Relaxed point defects in Mg2SSe (R-3m)

Each is one defect in a periodic cell, named by the atoms that it adds and removes. Nearby atoms may have rearranged, and its site needn't be the most stable one. Unless it was free, the lattice is the bulk crystal's, which may come from another functional.

Mg in place of one Se atom (Mg25S12Se11, charge +3, atomic moments summing to 0.3 μB), loosely relaxed in r2SCAN+rVV10:
48
Lattice="-7.5282 2.1732 -6.1488 -1.882 -7.6062 -6.1488 -9.4102 1.0866 6.1488" pbc="T T T"
Se -9.462 -3.251 -9.187
Mg -5.609 -5.479 -7.661
Mg -11.339 -2.144 -7.679
Mg -7.551 -2.111 -7.666
Mg -9.438 -5.447 -7.621
S -9.392 -0.956 -6.236
S -15.102 -4.353 -6.126
S -3.839 -4.368 -6.117
S -11.341 -4.35 -6.147
S -5.704 -1.14 -6.117
S -7.695 -4.447 -5.957
S -13.068 -1.024 -6.047
Mg -9.691 -2.905 -4.978
Mg -3.74 -6.543 -4.686
Mg -5.634 -3.254 -4.678
Mg -7.538 0.038 -4.688
Mg -16.998 -3.292 -4.622
Mg -13.189 -3.287 -4.599
Mg -11.241 0.033 -4.61
Mg -8.3 -4.796 -3.517
Se -13.081 -5.436 -3.1
Se -11.296 -2.23 -3.052
Se -3.803 -2.196 -3.091
Se -13.229 1.12 -3.055
Se -9.416 1.083 -3.066
Se -5.843 -5.467 -3.037
Se -7.66 -2.329 -3.041
Se -15.114 -2.205 -3.028
Se -5.666 1.038 -3.039
Mg -1.847 -1.065 -1.568
Mg -13.235 -1.118 -1.463
Mg -9.471 -1.11 -1.455
Mg -5.646 -1.143 -1.533
Mg -11.343 2.135 -1.454
Mg -11.404 -4.3 -1.35
Mg -15.074 2.056 -1.35
Mg -7.359 -4.247 -0.967
S -3.641 -0.051 -0.086
S -11.244 -6.491 -0.042
S -9.441 -3.294 0.023
S -11.358 -0.036 -0.024
S -7.56 -0.041 -0.002
Mg -5.482 0.67 1.161
Mg -9.526 1.023 1.343
Mg -11.323 -2.177 1.499
Mg -7.559 -2.17 1.549
Mg -13.192 1.063 1.501
Se -9.368 -1.001 3.047

Mg in place of one Se atom (Mg25S12Se11, charge +1, atomic moments summing to 0.3 μB), relaxed in r2SCAN+rVV10:
48
Lattice="-7.5282 2.1732 -6.1488 -1.882 -7.6062 -6.1488 -9.4102 1.0866 6.1488" pbc="T T T"
Se -9.438 -3.225 -9.222
Mg -9.39 -5.422 -7.663
Mg -5.61 -5.426 -7.669
Mg -11.326 -2.16 -7.667
Mg -7.507 -2.154 -7.669
S -11.305 -4.324 -6.219
S -7.519 -4.334 -6.235
S -9.399 -1.032 -6.187
S -15.045 -4.366 -6.081
S -3.801 -4.346 -6.121
S -13.131 -1.063 -6.117
S -5.659 -1.139 -6.111
S -7.539 2.166 -6.068
Mg -7.465 -6.58 -4.919
Mg -9.414 -3.141 -4.92
Mg -5.675 -3.286 -4.672
Mg -3.802 -6.522 -4.634
Mg -16.961 -3.27 -4.635
Mg -13.131 -3.274 -4.645
Mg -11.283 0.015 -4.641
Mg -7.551 -0.016 -4.632
Se -13.035 -5.434 -3.075
Mg -9.365 -5.426 -3.075
Se -5.803 -5.431 -3.075
Se -7.608 -2.301 -3.088
Se -15.035 -2.167 -3.094
Se -11.249 -2.234 -3.077
Se -3.768 -2.173 -3.076
Se -9.43 1.086 -3.059
Se -5.626 1.051 -3.075
Se -13.225 1.155 -3.074
Mg -13.183 -1.097 -1.505
Mg -9.423 -1.124 -1.506
Mg -5.648 -1.116 -1.52
Mg -1.853 -1.062 -1.483
Mg -11.337 2.186 -1.503
Mg -11.346 -4.297 -1.255
Mg -7.468 -4.285 -1.225
Mg -15.062 2.059 -1.232
S -7.524 -0.044 -0.095
S -11.331 -0.018 -0.026
S -3.722 -0.003 -0.038
S -9.418 -3.214 0.094
Mg -9.461 1.04 1.249
Mg -11.295 -2.144 1.515
Mg -7.521 -2.131 1.506
Mg -13.145 1.076 1.516
Se -9.336 -0.964 3.084

Mg in place of one Se atom (Mg25S12Se11, charge -1, atomic moments summing to 0.3 μB), relaxed in r2SCAN+rVV10:
48
Lattice="-7.5282 2.1732 -6.1488 -1.882 -7.6062 -6.1488 -9.4102 1.0866 6.1488" pbc="T T T"
Se -9.437 -3.217 -9.225
Mg -9.399 -5.425 -7.679
Mg -5.581 -5.429 -7.67
Mg -11.37 -2.168 -7.685
Mg -7.494 -2.118 -7.671
S -11.374 -4.297 -6.311
S -7.482 -4.316 -6.311
S -9.427 -1.078 -6.181
S -3.762 -4.33 -6.121
S -13.176 -1.086 -6.139
S -5.631 -1.092 -6.12
S -14.977 -4.394 -5.988
S -7.574 2.146 -5.991
Mg -7.589 -6.545 -4.875
Mg -9.463 -3.299 -4.871
Mg -5.688 -3.283 -4.706
Mg -3.83 -6.519 -4.631
Mg -16.951 -3.266 -4.619
Mg -13.117 -3.285 -4.617
Mg -7.563 -0.054 -4.629
Mg -11.307 -0.007 -4.637
Mg -9.393 -5.426 -3.078
Se -5.782 -5.423 -3.119
Se -7.588 -2.29 -3.12
Se -15.036 -2.162 -3.09
Se -11.292 -2.173 -3.074
Se -3.766 -2.173 -3.076
Se -5.622 1.046 -3.074
Se -13.176 1.088 -3.076
Se -9.431 1.078 -3.062
Se -13.043 -5.44 -3.031
Mg -5.682 -1.155 -1.538
Mg -13.16 -1.077 -1.511
Mg -9.418 -1.147 -1.533
Mg -11.351 2.2 -1.532
Mg -1.841 -1.062 -1.446
Mg -11.224 -4.327 -1.287
Mg -15.009 2.22 -1.284
Mg -7.592 -4.38 -1.235
S -7.528 -0.093 -0.162
S -11.288 0.004 -0.009
S -3.765 -0.016 -0.032
S -9.413 -3.165 0.161
Mg -9.342 1.127 1.248
Mg -11.26 -2.103 1.533
Mg -7.522 -2.109 1.532
Mg -13.099 1.082 1.534
Se -9.354 -0.971 3.118

One Se vacancy (Mg50S25Se24, charge +2), relaxed in r2SCAN+rVV10:
99
Lattice="-9.4102 -5.433 6.1488 0 10.8659 6.1488 -9.4102 5.433 -6.1488" pbc="T T T"
Se -11.287 4.348 -3.053
Se -7.533 4.348 -3.053
Se -9.41 7.6 -3.053
Mg -15.094 2.15 -1.498
Mg -11.294 2.155 -1.5
Mg -7.526 2.155 -1.5
Mg -3.726 2.151 -1.498
Mg -13.19 5.44 -1.5
Mg -9.41 5.432 -1.475
Mg -5.631 5.44 -1.499
Mg -11.306 8.702 -1.5
Mg -7.514 8.702 -1.499
Mg -9.41 11.995 -1.498
S -15.067 -0.001 -0.001
S -7.526 -0.001 -0.001
S -13.226 3.229 -0.043
S -5.595 3.229 -0.042
S -1.877 3.249 -0.001
S -3.763 6.517 -0.001
S -9.41 9.838 -0.042
S -5.648 9.781 -0.001
S -7.534 13.048 -0.001
S -9.41 3.305 0.063
S -11.253 6.496 0.062
S -7.568 6.496 0.064
Mg -11.458 4.25 1.324
Mg -7.363 4.25 1.324
Mg -9.41 7.796 1.324
Mg -16.943 1.083 1.473
Mg -13.188 1.072 1.471
Mg -9.41 1.075 1.476
Mg -5.632 1.071 1.471
Mg -1.878 1.083 1.473
Mg -15.076 4.34 1.471
Mg -3.744 4.341 1.471
Mg -13.184 7.611 1.476
Mg -5.637 7.611 1.476
Mg -11.298 10.885 1.471
Mg -7.523 10.884 1.471
Mg -9.41 14.13 1.473
Se -13.165 -1.071 3.074
Se -9.41 -1.081 3.069
Se -5.656 -1.071 3.074
Se -15.051 2.175 3.078
Se -3.77 2.176 3.077
Se -11.244 2.256 3.073
Se -7.577 2.256 3.073
Se -16.919 5.432 3.073
Se -13.078 5.432 3.074
Se -5.743 5.432 3.074
Se -1.901 5.432 3.073
Se -11.244 8.608 3.074
Se -7.576 8.608 3.074
Se -15.051 8.689 3.07
Se -3.769 8.689 3.069
Se -13.165 11.935 3.073
Se -9.41 11.946 3.078
Se -5.655 11.935 3.073
Mg -9.41 -3.265 4.674
Mg -11.298 -0.02 4.676
Mg -7.523 -0.021 4.676
Mg -13.184 3.253 4.671
Mg -5.637 3.253 4.671
Mg -15.076 6.523 4.676
Mg -3.745 6.524 4.676
Mg -16.942 9.781 4.674
Mg -13.189 9.793 4.676
Mg -9.41 9.789 4.671
Mg -5.632 9.793 4.676
Mg -1.878 9.781 4.674
Mg -9.41 3.068 4.823
Mg -11.457 6.614 4.823
Mg -7.363 6.614 4.823
S -7.533 -2.184 6.148
S -5.647 1.084 6.148
S -3.763 4.347 6.148
S -11.253 4.368 6.083
S -7.567 4.368 6.085
S -9.41 7.559 6.084
S -1.877 7.615 6.148
S -11.294 10.865 6.148
S -3.753 10.865 6.148
S 0 10.865 6.148
S -9.41 1.026 6.189
S -13.226 7.635 6.189
S -5.594 7.635 6.19
Mg -9.41 -1.131 7.645
Mg -11.306 2.163 7.646
Mg -7.514 2.162 7.647
Mg -13.19 5.425 7.646
Mg -9.41 5.432 7.622
Mg -5.631 5.424 7.647
Mg -15.094 8.714 7.645
Mg -11.294 8.709 7.647
Mg -7.527 8.709 7.647
Mg -3.726 8.714 7.645
Se -9.41 3.265 9.2
Se -11.287 6.516 9.2
Se -7.533 6.516 9.2

One S vacancy (Mg50S24Se25, charge +2), relaxed in r2SCAN+rVV10:
99
Lattice="-9.4102 -5.433 6.1488 0 10.8659 6.1488 -9.4102 5.433 -6.1488" pbc="T T T"
Se -11.251 4.37 -3.173
Se -7.569 4.37 -3.171
Se -9.41 7.558 -3.173
Mg -15.044 2.181 -1.481
Mg -11.302 2.172 -1.479
Mg -7.519 2.171 -1.478
Mg -3.776 2.18 -1.481
Mg -13.181 5.425 -1.479
Mg -9.411 5.433 -1.498
Mg -5.64 5.425 -1.478
Mg -11.289 8.703 -1.478
Mg -7.532 8.703 -1.478
Mg -9.411 11.939 -1.48
S -15.108 0.001 0
S -11.305 0 0
S -7.516 0 0
S -3.713 -0.001 0
S -1.856 3.215 0
S -13.168 3.264 -0.013
S -9.411 3.27 -0.036
S -5.652 3.263 -0.013
S -11.283 6.514 -0.036
S -7.538 6.514 -0.037
S -3.759 6.509 0
S -9.411 9.773 -0.014
S -5.652 9.79 0
S -7.554 13.084 0
Mg -9.41 1.146 1.443
Mg -13.123 7.576 1.443
Mg -5.699 7.576 1.443
Mg -13.135 1.092 1.484
Mg -5.687 1.091 1.484
Mg -15.032 4.378 1.483
Mg -11.285 4.351 1.477
Mg -7.535 4.35 1.477
Mg -3.789 4.38 1.483
Mg -9.41 7.599 1.477
Mg -11.309 10.829 1.484
Mg -7.512 10.827 1.484
Mg -16.718 1.214 1.616
Mg -2.103 1.215 1.615
Mg -9.41 13.871 1.616
Se -9.411 -0.998 3.021
Se -14.981 8.647 3.021
Se -3.84 8.648 3.019
Se -13.173 -1.084 3.075
Se -5.648 -1.084 3.075
Se -14.981 2.218 3.129
Se -11.282 2.192 3.074
Se -7.539 2.192 3.074
Se -3.84 2.219 3.127
Se -16.935 5.433 3.075
Se -13.153 5.433 3.074
Se -9.41 5.433 3.074
Se -5.668 5.433 3.075
Se -1.886 5.433 3.074
Se -11.282 8.674 3.074
Se -7.539 8.674 3.075
Se -13.173 11.95 3.074
Se -9.41 11.864 3.127
Se -5.648 11.95 3.074
Mg -9.411 -3.005 4.533
Mg -16.718 9.651 4.534
Mg -2.103 9.652 4.533
Mg -11.309 0.038 4.665
Mg -7.512 0.037 4.665
Mg -13.122 3.29 4.706
Mg -9.41 3.268 4.672
Mg -5.698 3.29 4.705
Mg -15.031 6.486 4.665
Mg -11.286 6.516 4.672
Mg -7.536 6.515 4.672
Mg -3.789 6.488 4.666
Mg -9.41 9.72 4.706
Mg -13.134 9.775 4.665
Mg -5.686 9.774 4.665
S -7.554 -2.218 6.149
S -5.652 1.076 6.148
S -3.759 4.357 6.149
S -1.857 7.651 6.149
S -9.41 1.093 6.163
S -11.283 4.352 6.186
S -7.538 4.352 6.185
S -13.169 7.603 6.162
S -9.41 7.596 6.185
S -5.653 7.602 6.162
Mg -9.41 -1.073 7.629
Mg -11.289 2.163 7.626
Mg -7.531 2.163 7.626
Mg -13.181 5.441 7.626
Mg -9.41 5.433 7.646
Mg -5.64 5.441 7.627
Mg -15.044 8.686 7.629
Mg -11.302 8.695 7.627
Mg -7.518 8.695 7.628
Mg -3.777 8.685 7.63
Se -9.41 3.308 9.322
Se -11.252 6.496 9.319
Se -7.57 6.496 9.322

One Mg vacancy (Mg49S25Se25, charge -2), relaxed in r2SCAN+rVV10:
99
Lattice="-9.4102 -5.433 6.1488 0 10.8659 6.1488 -9.4102 5.433 -6.1488" pbc="T T T"
Se -11.328 4.325 -3.122
Se -7.499 4.325 -3.122
Se -9.414 7.641 -3.123
Mg -15.05 2.176 -1.483
Mg -11.246 2.247 -1.486
Mg -7.583 2.247 -1.486
Mg -3.778 2.176 -1.483
Mg -13.086 5.435 -1.486
Mg -5.742 5.436 -1.486
Mg -11.255 8.607 -1.486
Mg -7.573 8.607 -1.486
Mg -9.414 11.938 -1.482
S -13.179 3.257 0
S -5.649 3.257 0
S -1.9 3.253 -0.019
S -9.414 9.777 0
S -7.543 13.027 -0.019
S -9.415 3.149 0.058
S -11.39 6.57 0.058
S -7.439 6.57 0.058
Mg -11.246 4.372 1.395
Mg -7.583 4.373 1.394
Mg -9.414 7.545 1.393
Mg -16.978 1.063 1.533
Mg -13.171 1.083 1.472
Mg -9.414 1.098 1.477
Mg -5.658 1.083 1.472
Mg -1.85 1.063 1.534
Mg -15.057 4.35 1.472
Mg -3.771 4.35 1.472
Mg -13.165 7.596 1.477
Mg -5.663 7.596 1.477
Mg -11.301 10.857 1.472
Mg -7.527 10.857 1.472
Mg -9.414 14.165 1.534
Se -13.175 -1.081 3.079
Se -9.414 -1.086 3.07
Se -5.654 -1.081 3.079
Se -15.048 2.177 3.061
Se -11.306 2.18 3.088
Se -7.522 2.18 3.087
Se -3.781 2.177 3.061
Se -16.934 5.428 3.078
Se -13.175 5.417 3.088
Se -9.414 5.43 3.082
Se -5.653 5.416 3.087
Se -1.895 5.428 3.079
Se -15.057 8.688 3.07
Se -11.283 8.694 3.087
Se -7.545 8.694 3.087
Se -3.771 8.688 3.07
Se -13.173 11.943 3.079
Se -9.414 11.936 3.061
Se -5.655 11.943 3.079
Mg -9.414 -3.257 4.676
Mg -11.307 0.001 4.67
Mg -7.521 0.001 4.67
Mg -9.414 3.248 4.662
Mg -13.185 3.253 4.674
Mg -5.644 3.254 4.674
Mg -15.063 6.506 4.67
Mg -11.304 6.522 4.662
Mg -7.524 6.521 4.661
Mg -3.766 6.506 4.67
Mg -16.937 9.773 4.676
Mg -13.17 9.784 4.67
Mg -9.414 9.784 4.674
Mg -5.658 9.784 4.67
Mg -1.891 9.774 4.676
S -7.518 -2.18 6.13
S -13.162 1.082 6.148
S -5.665 1.082 6.148
S -15.053 4.358 6.148
S -3.775 4.358 6.148
S -1.876 7.593 6.13
S -15.057 10.877 6.13
S -11.305 10.851 6.148
S -7.523 10.85 6.148
S -3.772 10.877 6.13
S -9.414 1.074 6.154
S -11.293 4.345 6.152
S -7.536 4.346 6.152
S -13.187 7.608 6.154
S -9.414 7.599 6.152
S -5.642 7.608 6.154
Mg -9.414 -1.128 7.646
Mg -11.3 2.155 7.625
Mg -7.528 2.155 7.625
Mg -13.194 5.434 7.625
Mg -9.414 5.43 7.623
Mg -5.635 5.434 7.625
Mg -15.094 8.709 7.647
Mg -11.307 8.701 7.625
Mg -7.521 8.701 7.625
Mg -3.735 8.709 7.647
Se -9.414 3.256 9.215
Se -11.297 6.517 9.215
Se -7.531 6.517 9.215
S -9.414 5.43 12.267
